Relaxed structures: Bi2Te3 on WSe2

In the stack, the two sheets are strained by up to about 3% to share a cell.

The stack (Bi8Se14Te12W7), relaxed in r2SCAN+rVV10:
41
Lattice="8.7419 0 0 4.371 7.5707 0 0 0 28.4879" pbc="T T F"
Se 3.746 0.721 7
Se 9.367 1.803 6.998
Se 6.245 2.885 7
Se 3.122 3.966 7
Se 8.742 5.047 7.003
Se 5.62 6.128 6.999
Se 11.239 7.21 6.998
W 5.619 1.084 8.665
W 2.499 2.163 8.667
W 8.119 3.245 8.667
W 4.995 4.325 8.668
W 10.615 5.408 8.668
W 7.492 6.489 8.67
W 4.371 7.57 8.661
Se 3.747 0.72 10.34
Se 9.368 1.797 10.328
Se 6.249 2.884 10.336
Se 3.12 3.967 10.34
Se 8.742 5.047 10.341
Se 5.615 6.127 10.334
Se 11.24 7.216 10.325
Te 4.679 2.694 13.927
Te 9.049 2.7 13.933
Te 6.872 6.48 13.929
Te 11.237 6.472 13.935
Bi 0.311 0.17 15.659
Bi 4.679 0.169 15.658
Bi 2.496 3.957 15.659
Bi 6.868 3.955 15.657
Te 2.495 1.43 17.709
Te 6.868 1.432 17.709
Te 4.68 5.218 17.709
Te 9.051 5.217 17.71
Bi 4.681 2.694 19.767
Bi 9.051 2.693 19.766
Bi 6.867 6.479 19.765
Bi 11.238 6.479 19.766
Te 0.31 0.17 21.488
Te 4.681 0.17 21.488
Te 2.495 3.955 21.488
Te 6.866 3.955 21.488
